Relaxed structures from a DFT study of an N vacancy near the interface of SiO2 on GaN(1-100)

They can include metastable forms and reference structures, such as a clean host or a free molecule. Learned potentials proposed many of the starting structures, and made any amorphous part.

A periodic cell (Ga80H4N79O70Si35, charge -1), relaxed in r2SCAN:
268
Lattice="12.7344 0 0 0 10.3688 0 -0.7418 0.9081 25.2844" pbc="T T T"
N 10.914 4.699 0.43
N 4.59 4.806 0.631
Ga 1.418 8.014 0.618
N 1.493 10.006 0.61
Ga 10.972 2.73 0.691
N 7.732 4.593 0.703
N 1.395 4.709 0.69
Ga 10.962 7.94 0.669
Ga 7.763 8.001 0.695
N 10.895 9.893 0.675
Ga 1.415 2.759 0.758
Ga 4.626 2.848 0.801
Ga 4.567 8.014 0.807
N 4.676 9.968 0.793
N 7.737 9.97 0.896
Ga 7.764 2.68 0.954
Ga 12.495 5.426 1.491
Ga 12.57 0.254 1.562
Ga 2.97 5.384 1.633
Ga 9.355 5.356 1.56
N 9.364 7.305 1.632
N 12.573 7.384 1.596
Ga 3.045 0.225 1.674
Ga 9.378 0.204 1.738
N 9.428 2.148 1.745
N 3.036 2.176 1.652
N 12.562 2.204 1.738
Ga 6.182 5.397 1.659
N 2.943 7.332 1.661
N 6.186 7.339 1.682
Ga 6.18 0.23 1.833
N 6.146 2.17 1.828
N 9.343 4.772 3.43
N 12.475 4.85 3.352
Ga 12.571 8.023 3.441
N 3.105 9.836 3.434
N 12.599 9.992 3.416
Ga 9.369 2.817 3.537
N 2.93 4.657 3.468
N 6.152 4.769 3.494
Ga 2.984 7.938 3.487
Ga 6.169 7.957 3.526
Ga 9.365 7.969 3.472
N 9.384 9.92 3.534
Ga 2.884 2.566 3.555
Ga 6.155 2.822 3.601
N 6.2 9.905 3.604
Ga 12.572 2.899 3.703
Ga 1.554 0.356 4.267
Ga 4.588 0.197 4.444
Ga 11.004 0.225 4.39
Ga 1.343 5.411 4.352
Ga 4.518 5.354 4.4
Ga 7.76 5.407 4.395
Ga 10.935 5.445 4.359
N 4.566 7.305 4.433
N 7.779 7.349 4.427
N 1.384 7.363 4.407
N 10.972 7.392 4.399
Ga 7.798 0.217 4.455
N 4.585 2.149 4.462
N 7.774 2.173 4.456
N 10.903 2.164 4.456
Ga 1.146 2.922 6.029
N 7.745 4.779 6.24
N 10.917 4.799 6.215
N 1.347 4.876 6.232
Ga 1.372 8.046 6.22
Ga 10.948 8.028 6.239
N 1.366 10.01 6.15
N 10.941 9.971 6.236
Ga 4.501 2.822 6.257
Ga 7.732 2.824 6.273
Ga 10.895 2.833 6.263
N 4.542 4.776 6.256
Ga 4.54 8.002 6.255
Ga 7.752 8.007 6.258
N 4.539 9.953 6.272
N 7.754 9.957 6.283
Ga -0.2 0.256 7.132
Ga 2.917 0.277 7.113
N 2.834 2.231 7.05
Ga 6.145 5.422 7.146
Ga 2.936 5.45 7.139
N 6.124 2.192 7.168
N 9.309 2.198 7.208
N 12.454 2.196 7.197
Ga 9.338 5.426 7.157
Ga 12.498 5.464 7.156
N -0.203 7.415 7.204
N 2.947 7.406 7.199
N 6.143 7.373 7.171
N 9.358 7.378 7.164
Ga 6.136 10.605 7.154
Ga 9.355 10.614 7.16
Ga 2.901 2.85 8.893
Ga 6.135 2.847 8.983
Ga 9.315 2.844 9.032
Ga -0.252 2.853 8.987
N -0.244 4.813 9.002
N 2.935 4.807 8.974
N 6.153 4.801 8.997
N 9.334 4.795 9.008
Ga -0.191 8.039 9.049
Ga 6.128 8.023 9
Ga 9.358 8.028 8.986
Ga 2.942 8.051 9.039
N -0.215 9.982 8.983
N 2.935 9.997 8.965
N 6.13 9.972 8.985
N 9.339 9.981 8.998
N 4.516 2.202 9.833
N 1.347 2.196 9.857
Ga 4.536 5.45 9.867
Ga 7.749 5.417 9.934
Ga 1.353 5.472 9.902
N 7.75 7.369 9.863
Ga 1.365 10.602 9.921
Ga 4.525 10.611 9.884
Ga 7.72 10.635 9.87
Ga 10.936 10.626 9.902
N 7.708 2.221 9.96
N 10.904 2.215 9.961
Ga 10.911 5.428 9.954
N 4.531 7.403 9.976
N 10.941 7.382 9.953
N 1.391 7.417 10.078
Ga 1.362 2.887 11.626
Ga 4.521 2.858 11.634
Ga 7.759 8.047 11.642
N 4.544 4.816 11.677
N 1.343 4.85 11.719
N 4.512 9.975 11.714
N 7.706 9.991 11.675
N 10.934 9.969 11.726
Ga 7.691 2.847 11.811
Ga 10.918 2.863 11.786
N 7.771 4.79 11.804
N 10.889 4.812 11.813
Ga 4.558 8.039 11.833
Ga 10.943 8.021 11.768
N 1.37 9.95 11.754
Ga 1.395 8.029 12.001
N 2.932 2.241 12.517
N -0.178 2.163 12.614
Ga 2.967 5.427 12.649
Ga 6.128 5.39 12.649
N 6.234 7.348 12.61
Ga 9.31 10.599 12.589
N 6.061 2.155 12.709
N 9.313 2.163 12.654
N 9.307 7.437 12.654
Ga -0.216 10.562 12.688
Ga 2.945 10.628 12.709
Ga 6.113 10.56 12.652
Ga -0.23 5.383 12.751
Ga 9.326 5.454 12.813
N -0.257 7.339 12.909
N 3.089 7.383 13.11
H 9.334 2.431 13.639
Si 0.024 2.775 14.242
Si 2.881 2.876 14.157
O 5.977 4.422 14.185
O 2.873 4.464 14.155
O 6.075 9.556 14.184
O 9.153 9.794 14.192
H 2.877 10.296 14.187
Si 5.74 2.848 14.315
O -0.202 4.358 14.261
Si 6.359 7.984 14.252
Si 9.207 8.198 14.256
O -0.237 9.633 14.272
Si 12.139 8.092 14.511
O 9.462 5.055 14.597
O 1.495 2.315 14.785
O 4.259 2.367 14.823
Si 3.621 7.493 14.883
O 7.816 7.621 14.894
O 10.594 7.773 14.948
O 5.201 7.096 14.954
O 11.636 1.94 15.055
O 6.67 2.159 15.412
O 3.668 8.927 15.69
O 2.844 6.456 15.847
O 0.157 7.394 15.754
Si 9.358 4.728 16.167
O 7.899 4.141 16.511
Si 11.363 2.307 16.6
O 10.388 3.563 16.616
Si 7.261 2.707 16.807
O 8.237 1.486 17.144
O 0.037 2.714 17.266
O 9.599 5.894 17.261
Si 3.898 9.169 17.293
O 10.768 1.047 17.416
Si 0.097 7.598 17.373
Si 2.784 6.421 17.478
O 0.41 9.175 17.573
O 2.806 10.306 17.678
O 1.241 6.594 17.935
O 6.275 2.959 18.045
O 3.631 7.713 17.972
O 5.298 9.627 17.998
Si 9.352 1.094 18.204
O 3.416 5.097 18.153
O 11.481 7.306 18.19
Si 1.442 9.991 18.496
Si 10.121 6.554 18.636
Si 0.429 2.505 18.817
O 9.028 10.043 18.822
O 0.808 0.966 19.084
O 1.645 3.464 19.123
O 8.95 7.531 19.162
O 9.402 2.258 19.331
Si 3.105 4.028 19.343
O 4.152 2.81 19.387
Si 5.74 2.569 19.509
Si 5.636 9.855 19.598
O 1.833 8.994 19.682
O 6.056 1.028 19.827
O 11.941 2.946 19.755
O 10.447 5.611 19.938
Si 8.561 8.919 19.867
O 6.943 8.991 20.059
Si 10.589 2.403 20.432
O 4.31 9.576 20.508
O 6.405 3.432 20.714
O 3.132 4.684 20.807
Si 2.922 8.776 20.838
O 3.331 7.236 20.906
O 10.888 0.918 20.956
O 8.176 5.343 21.153
O 5.489 5.825 21.216
O 9.427 9.116 21.239
Si 9.777 5.094 21.335
O 10.092 3.507 21.493
Si 6.703 4.792 21.538
Si 3.892 5.889 21.531
O 12.072 9 21.777
Si 10.727 9.925 21.815
O 2.077 9.152 22.148
O 10.37 5.775 22.71
Si 0.597 9.296 22.801
O 3.491 5.781 23.104
O 0.348 10.883 23.117
O 6.709 4.659 23.155
O 10.577 10.448 23.328
O 2.655 0.911 23.844
O 8.275 11.063 23.834
O 8.286 6.573 23.94
O 5.483 11.072 23.861
Si 9.893 6.456 24.12
O 5.643 6.787 24.126
O 0.56 8.424 24.153
Si 9.804 1.054 24.327
Si 1.116 1.286 24.285
Si 6.915 5.824 24.258
O 10.169 2.615 24.433
O 0.767 2.84 24.41
Si 4.051 6.598 24.376
O 10.435 7.928 24.375
Si 6.908 1.169 24.544
Si 4.077 1.286 24.486
O 4.144 2.882 24.532
O 3.502 8.085 24.503
H 7.068 8.708 24.47
O 7.003 2.742 24.663
H 0.703 5.94 25.005

A periodic cell (Ga80H4N79O70Si35, charge -1), relaxed in r2SCAN:
268
Lattice="12.7344 0 0 0 10.3688 0 -0.7418 0.9081 25.2844" pbc="T T T"
N 10.874 4.675 0.409
Ga 10.866 2.699 0.576
Ga 1.366 8.017 0.623
N 10.794 9.848 0.608
N 1.436 10.011 0.62
N 7.694 4.597 0.703
N 1.398 4.714 0.695
N 4.555 4.832 0.653
Ga 10.913 7.895 0.653
Ga 7.712 8.003 0.699
Ga 1.387 2.765 0.768
Ga 4.517 8.063 0.825
Ga 4.521 2.879 0.923
N 4.573 10.019 0.869
N 7.656 9.973 0.901
Ga 7.696 2.684 0.953
Ga 12.46 0.187 1.468
N 12.45 2.134 1.528
Ga 9.326 5.338 1.548
Ga 12.479 5.334 1.509
Ga 2.955 5.485 1.622
N 9.316 7.285 1.623
N 12.523 7.29 1.576
Ga 9.315 0.181 1.719
N 9.37 2.126 1.714
Ga 6.153 5.42 1.67
N 2.894 7.431 1.688
N 6.136 7.365 1.692
Ga 2.934 0.304 1.758
Ga 6.117 0.263 1.859
N 6.091 2.2 1.86
N 2.915 2.255 1.871
N 12.395 9.838 3.296
N 12.548 4.638 3.384
N 9.352 4.748 3.415
N 2.998 4.869 3.446
Ga 12.49 7.933 3.407
Ga 12.583 2.543 3.454
Ga 9.369 2.798 3.509
N 6.16 4.803 3.508
Ga 9.341 7.934 3.467
Ga 2.901 8.049 3.523
Ga 6.144 7.999 3.532
N 9.303 9.89 3.518
N 2.895 10.011 3.55
Ga 6.158 2.851 3.631
N 6.12 9.941 3.625
Ga 2.901 2.915 3.792
Ga 1.166 0.367 4.256
Ga 10.976 5.338 4.343
Ga 10.92 0.177 4.362
N 10.914 2.132 4.413
Ga 1.362 5.417 4.354
Ga 7.781 5.412 4.394
Ga 4.557 5.468 4.415
N 10.934 7.295 4.394
N 1.324 7.37 4.407
N 4.524 7.413 4.435
N 7.749 7.353 4.427
Ga 7.747 0.221 4.456
Ga 4.506 0.256 4.472
N 4.602 2.192 4.506
N 7.784 2.177 4.455
Ga 1.59 2.911 6.045
N 1.373 10.016 6.149
Ga 10.998 2.814 6.216
N 7.782 4.781 6.239
N 10.957 4.77 6.212
N 1.384 4.87 6.23
Ga 10.963 7.995 6.221
Ga 1.369 8.052 6.22
N 10.96 9.95 6.215
Ga 4.605 2.846 6.304
Ga 7.808 2.826 6.272
N 4.581 4.81 6.256
Ga 4.555 8.038 6.273
Ga 7.766 8.009 6.258
N 4.559 9.978 6.29
N 7.768 9.959 6.283
Ga -0.173 0.273 7.107
Ga 2.945 0.261 7.141
N -0.092 2.228 7.055
Ga -0.198 5.444 7.145
Ga 9.379 5.418 7.146
Ga 2.972 5.47 7.148
Ga 9.383 10.604 7.147
N 3.028 2.199 7.201
N 6.218 2.203 7.192
N 9.404 2.19 7.184
Ga 6.186 5.434 7.155
N -0.193 7.401 7.199
N 2.955 7.422 7.202
N 6.158 7.384 7.175
N 9.373 7.37 7.158
Ga 6.163 10.618 7.165
Ga -0.164 2.849 8.903
Ga 9.377 2.841 9.009
Ga 2.992 2.856 8.98
Ga 6.199 2.852 9.005
N -0.2 4.805 8.989
N 2.978 4.817 8.984
N 6.192 4.805 9.003
N 9.372 4.792 8.999
Ga -0.167 8.043 9.036
Ga 6.157 8.029 9.005
Ga 9.386 8.024 8.979
N -0.184 9.993 8.963
N 2.967 9.987 8.986
N 6.162 9.976 8.993
N 9.371 9.978 8.988
Ga 2.966 8.047 9.051
N 1.392 2.196 9.856
N 4.6 2.2 9.884
N 10.985 2.216 9.904
Ga 7.791 5.418 9.932
Ga 10.953 5.423 9.938
Ga 1.386 5.473 9.901
Ga 4.578 5.457 9.878
N 7.781 7.37 9.863
N 10.972 7.379 9.944
Ga 1.393 10.602 9.92
Ga 4.562 10.611 9.899
Ga 7.758 10.636 9.87
Ga 10.972 10.626 9.885
N 7.778 2.222 9.961
N 4.562 7.407 9.984
N 1.409 7.418 10.077
Ga 1.391 2.888 11.624
Ga 7.789 8.048 11.642
Ga 4.573 2.863 11.668
Ga 10.972 2.861 11.741
N 4.58 4.821 11.688
N 1.376 4.851 11.717
N 4.545 9.976 11.728
N 7.738 9.993 11.675
N 10.968 9.968 11.711
Ga 7.739 2.848 11.813
N 7.804 4.79 11.801
N 10.925 4.808 11.797
Ga 4.588 8.042 11.841
Ga 10.973 8.019 11.759
N 1.399 9.95 11.752
Ga 1.421 8.029 12
N 2.963 2.246 12.518
N -0.146 2.162 12.606
N 9.371 2.162 12.628
N 6.265 7.351 12.614
N 9.338 7.434 12.649
Ga 9.347 10.598 12.581
N 6.112 2.157 12.726
Ga -0.2 5.382 12.745
Ga 2.997 5.43 12.651
Ga 6.165 5.394 12.654
Ga -0.187 10.56 12.683
Ga 2.972 10.632 12.712
Ga 6.149 10.563 12.661
Ga 9.362 5.45 12.801
N -0.23 7.336 12.907
N 3.114 7.385 13.112
H 9.419 2.44 13.61
Si 0.046 2.774 14.235
Si 2.903 2.881 14.157
O 6.007 4.428 14.191
O 2.892 4.469 14.158
O 6.108 9.559 14.193
O 9.188 9.793 14.184
H 2.891 10.303 14.19
Si 5.769 2.854 14.324
O -0.186 4.355 14.255
Si 6.387 7.986 14.257
Si 9.235 8.196 14.251
O -0.217 9.632 14.266
Si 12.162 8.09 14.508
O 9.471 5.034 14.581
O 1.517 2.319 14.783
O 4.282 2.375 14.82
Si 3.643 7.495 14.885
O 7.846 7.621 14.893
O 10.618 7.765 14.945
O 11.661 1.929 15.043
O 5.225 7.103 14.958
O 6.678 2.159 15.429
O 3.682 8.932 15.686
O 0.176 7.399 15.757
O 2.863 6.462 15.851
Si 9.371 4.712 16.152
O 7.909 4.144 16.519
Si 11.377 2.292 16.587
O 10.39 3.538 16.596
Si 7.276 2.707 16.817
O 8.255 1.481 17.124
O 9.635 5.881 17.234
O 0.043 2.713 17.26
Si 3.896 9.182 17.289
O 10.784 1.03 17.403
Si 0.099 7.606 17.375
Si 2.791 6.433 17.482
O 0.397 9.186 17.575
O 2.794 10.312 17.665
O 1.248 6.607 17.938
O 3.635 7.727 17.974
O 5.288 9.651 17.997
O 6.298 2.951 18.063
Si 9.363 1.078 18.182
O 3.42 5.112 18.164
O 11.483 7.309 18.193
Si 1.436 10.001 18.492
Si 10.12 6.547 18.617
Si 0.43 2.515 18.814
O 9.022 10.025 18.785
O 0.816 0.979 19.087
O 1.637 3.486 19.122
O 8.923 7.511 19.111
O 9.402 2.243 19.309
Si 3.103 4.037 19.345
O 4.144 2.813 19.368
Si 5.731 2.568 19.516
Si 5.622 9.859 19.6
O 11.935 2.95 19.746
O 1.826 9.003 19.675
O 6.04 1.029 19.849
Si 8.545 8.899 19.823
O 10.428 5.612 19.928
O 6.931 8.985 20.036
Si 10.582 2.395 20.413
O 4.3 9.567 20.512
O 6.371 3.44 20.726
O 3.136 4.679 20.816
Si 2.902 8.784 20.843
O 10.885 0.905 20.925
O 3.292 7.239 20.918
O 8.153 5.34 21.145
O 5.47 5.846 21.228
O 9.423 9.083 21.185
Si 9.753 5.084 21.319
O 10.071 3.497 21.468
Si 6.678 4.803 21.541
Si 3.871 5.898 21.544
O 12.057 8.998 21.769
Si 10.703 9.907 21.774
O 2.048 9.177 22.144
O 10.339 5.756 22.702
Si 0.568 9.307 22.802
O 3.462 5.797 23.115
O 0.283 10.89 23.136
O 6.684 4.667 23.158
O 10.477 10.421 23.276
O 8.144 11.03 23.801
O 2.601 0.874 23.862
O 8.253 6.577 23.936
O 5.363 11.096 23.907
Si 9.861 6.446 24.106
O 5.61 6.798 24.131
O 0.536 8.434 24.154
Si 9.681 1.011 24.266
Si 1.074 1.28 24.3
O 10.018 2.577 24.335
Si 6.88 5.834 24.26
O 10.411 7.915 24.349
O 0.813 2.85 24.428
Si 4.019 6.611 24.392
O 3.466 8.097 24.535
H 7.018 8.711 24.475
Si 6.81 1.168 24.551
Si 3.976 1.315 24.554
O 3.979 2.91 24.64
O 6.902 2.741 24.665
H 0.675 5.94 25.007

A periodic cell (Ga80H4N79O70Si35, net moment 1 μB), relaxed in r2SCAN:
268
Lattice="12.7344 0 0 0 10.3688 0 -0.7418 0.9081 25.2844" pbc="T T T"
N 10.892 4.736 0.405
Ga 1.406 2.831 0.649
Ga 10.899 2.762 0.581
N 1.396 4.788 0.649
N 4.573 4.87 0.628
Ga 1.394 8.084 0.604
N 1.465 10.068 0.593
N 7.713 4.641 0.696
Ga 7.739 8.045 0.7
Ga 10.932 7.972 0.651
N 10.857 9.925 0.651
Ga 4.594 2.913 0.808
Ga 4.55 8.093 0.81
N 4.616 10.046 0.84
N 7.699 10.014 0.915
Ga 7.732 2.73 0.956
Ga 12.481 5.473 1.447
Ga 12.531 0.269 1.502
N 12.517 2.216 1.535
Ga 9.34 5.393 1.543
Ga 2.966 5.524 1.581
N 9.345 7.341 1.628
N 12.551 7.424 1.587
Ga 9.352 0.241 1.729
Ga 2.973 0.31 1.705
N 9.411 2.185 1.724
N 2.97 2.257 1.663
Ga 6.169 5.455 1.654
N 6.16 7.398 1.69
N 2.917 7.466 1.678
Ga 6.146 0.295 1.846
N 6.109 2.233 1.837
N 12.492 4.853 3.324
Ga 12.617 2.897 3.358
N 9.349 4.796 3.414
N 2.976 4.865 3.418
Ga 12.544 8.039 3.434
N 12.564 10.019 3.395
Ga 9.403 2.846 3.518
Ga 2.833 2.913 3.471
N 6.151 4.822 3.493
Ga 6.156 8.026 3.529
Ga 9.355 7.999 3.469
Ga 2.929 8.055 3.515
N 2.934 10.026 3.524
N 9.365 9.96 3.532
Ga 6.121 2.874 3.61
N 6.141 9.978 3.62
Ga 1.348 5.441 4.326
Ga 10.942 5.445 4.341
Ga 10.989 0.252 4.383
N 4.46 2.233 4.432
N 7.779 2.208 4.436
N 11.043 2.214 4.381
Ga 7.769 5.436 4.388
Ga 4.547 5.462 4.397
N 1.354 7.388 4.425
N 4.536 7.41 4.423
N 7.765 7.384 4.417
N 10.962 7.395 4.387
Ga 7.773 0.248 4.456
Ga 1.356 0.305 4.493
Ga 4.521 0.275 4.464
Ga 1.374 2.7 6.15
Ga 10.958 2.828 6.221
N 1.364 4.707 6.15
N 4.563 4.79 6.229
N 7.764 4.79 6.227
N 10.935 4.782 6.186
Ga 10.962 8.005 6.236
N 10.957 9.961 6.222
Ga 4.544 2.838 6.26
Ga 7.771 2.837 6.264
Ga 1.372 7.976 6.274
Ga 4.544 8.012 6.27
Ga 7.761 8.013 6.258
N 1.373 9.907 6.291
N 4.546 9.963 6.275
N 7.762 9.965 6.275
N 6.161 2.192 7.147
Ga -0.208 5.38 7.132
Ga 2.944 5.387 7.124
Ga 6.165 5.424 7.148
Ga 9.361 5.418 7.149
N 2.962 2.168 7.154
N 9.367 2.189 7.165
N 12.519 2.167 7.155
N -0.203 7.336 7.207
N 2.959 7.342 7.206
N 6.15 7.374 7.166
N 9.368 7.37 7.154
Ga -0.21 10.58 7.181
Ga 2.959 10.582 7.189
Ga 6.152 10.602 7.161
Ga 9.369 10.601 7.156
Ga -0.217 2.817 8.98
Ga 2.956 2.818 8.971
Ga 6.164 2.828 8.983
Ga 9.349 2.822 9.011
N -0.218 4.77 8.985
N 2.951 4.772 8.966
N 6.17 4.781 8.986
N 9.355 4.772 8.99
Ga 6.144 8.005 9.007
Ga 9.372 8.005 8.987
N -0.209 9.938 9.008
N 2.963 9.942 9.011
N 6.147 9.955 8.984
N 9.355 9.961 8.988
Ga -0.179 7.989 9.059
Ga 2.957 7.997 9.061
N 1.369 2.151 9.863
N 4.568 2.168 9.863
N 7.743 2.199 9.941
N 10.935 2.184 9.938
Ga 1.37 5.434 9.907
Ga 4.557 5.423 9.871
Ga 7.77 5.393 9.93
Ga 10.932 5.395 9.946
N 7.766 7.346 9.859
Ga 1.379 10.555 9.945
Ga 4.555 10.576 9.917
Ga 7.74 10.612 9.874
Ga 10.944 10.592 9.917
N 10.951 7.348 9.953
N 4.553 7.372 9.983
N 1.401 7.377 10.084
Ga 1.375 2.849 11.639
Ga 7.774 8.02 11.645
Ga 4.552 2.829 11.662
N 1.36 4.812 11.717
N 4.56 4.787 11.675
N 4.534 9.942 11.736
N 10.946 9.937 11.732
N 7.723 9.966 11.674
Ga 7.714 2.82 11.807
Ga 10.941 2.832 11.777
N 7.787 4.762 11.791
N 10.907 4.779 11.799
Ga 4.575 8.008 11.849
Ga 10.957 7.988 11.774
N 1.386 9.913 11.769
Ga 1.412 7.994 12.021
N 2.951 2.21 12.52
N -0.166 2.129 12.616
N 9.336 2.133 12.642
Ga 6.147 5.363 12.648
N 6.252 7.319 12.613
Ga 9.324 10.568 12.599
N 6.092 2.126 12.72
Ga 2.983 5.396 12.655
N 9.321 7.406 12.651
Ga -0.204 10.529 12.699
Ga 6.137 10.531 12.671
Ga 2.961 10.597 12.726
Ga -0.215 5.352 12.751
Ga 9.342 5.425 12.806
N -0.243 7.305 12.911
N 3.101 7.351 13.114
H 9.362 2.412 13.625
Si 0.033 2.745 14.247
Si 2.893 2.848 14.164
O 2.883 4.435 14.158
O 5.989 4.397 14.18
O 6.1 9.522 14.196
O 9.162 9.759 14.196
H 2.885 10.268 14.203
Si 5.758 2.825 14.325
O -0.192 4.327 14.256
Si 6.375 7.949 14.261
Si 9.219 8.163 14.26
O -0.228 9.6 14.277
Si 12.152 8.058 14.518
O 9.465 5.024 14.584
O 1.506 2.284 14.784
O 4.274 2.339 14.82
Si 3.634 7.465 14.896
O 7.832 7.58 14.896
O 10.607 7.735 14.947
O 5.212 7.062 14.953
O 11.645 1.915 15.061
O 6.675 2.141 15.431
O 3.688 8.905 15.687
O 0.172 7.366 15.759
O 2.855 6.435 15.862
Si 9.356 4.714 16.159
O 7.895 4.137 16.508
Si 11.367 2.3 16.603
O 10.383 3.547 16.606
Si 7.269 2.701 16.821
O 8.252 1.483 17.142
O 9.604 5.887 17.243
O 0.038 2.731 17.261
Si 3.9 9.167 17.291
O 10.782 1.045 17.432
Si 0.102 7.589 17.376
Si 2.789 6.417 17.495
O 0.406 9.169 17.559
O 2.8 10.303 17.657
O 1.246 6.592 17.95
O 3.633 7.715 17.978
O 5.293 9.637 18.001
O 6.292 2.953 18.066
Si 9.359 1.092 18.208
O 3.424 5.101 18.181
O 11.48 7.302 18.184
Si 1.436 9.996 18.477
Si 10.116 6.552 18.619
Si 0.429 2.513 18.813
O 9.027 10.043 18.824
O 0.804 0.971 19.065
O 1.643 3.469 19.135
O 8.941 7.527 19.141
O 9.398 2.261 19.332
O 4.15 2.802 19.389
Si 3.106 4.023 19.358
Si 5.738 2.565 19.524
Si 5.63 9.855 19.602
O 1.821 9.009 19.673
O 11.94 2.948 19.754
O 6.052 1.025 19.85
O 10.435 5.612 19.926
Si 8.552 8.911 19.854
O 6.936 8.984 20.055
Si 10.586 2.41 20.428
O 4.304 9.567 20.512
O 6.384 3.439 20.735
O 3.14 4.667 20.831
Si 2.908 8.779 20.825
O 3.294 7.232 20.891
O 10.88 0.922 20.956
O 8.162 5.35 21.152
O 5.477 5.848 21.222
O 9.418 9.103 21.23
Si 9.764 5.099 21.32
O 10.089 3.517 21.489
Si 6.687 4.809 21.537
Si 3.877 5.9 21.527
O 12.056 9.001 21.78
Si 10.709 9.924 21.8
O 2.064 9.157 22.143
O 10.348 5.794 22.699
Si 0.585 9.306 22.788
O 3.478 5.829 23.107
O 0.323 10.896 23.106
O 6.696 4.698 23.163
O 10.531 10.448 23.314
O 2.637 0.913 23.845
O 8.213 11.07 23.834
O 8.266 6.632 23.934
O 5.43 11.104 23.903
Si 9.872 6.497 24.092
O 5.63 6.848 24.124
Si 6.897 5.877 24.246
O 0.551 8.451 24.157
Si 9.749 1.064 24.288
Si 1.101 1.317 24.25
O 0.794 2.882 24.334
O 10.089 2.631 24.353
Si 4.039 6.657 24.365
O 10.436 7.958 24.368
Si 4.031 1.334 24.512
O 4.074 2.93 24.548
O 3.478 8.138 24.524
H 7.044 8.757 24.476
Si 6.864 1.201 24.557
O 6.958 2.774 24.675
H 0.689 6.044 24.97
